Relaxed crystal structures

TiGa (Pnma), relaxed in r2SCAN:
{"group": "Pnma", "cell": {"a": 6.897, "b": 3.667, "c": 5.156}, "sites": [["Ti", "4c", 0.1797, 0.25, 0.1265], ["Ga", "4c", 0.0429, 0.25, 0.6512]]}
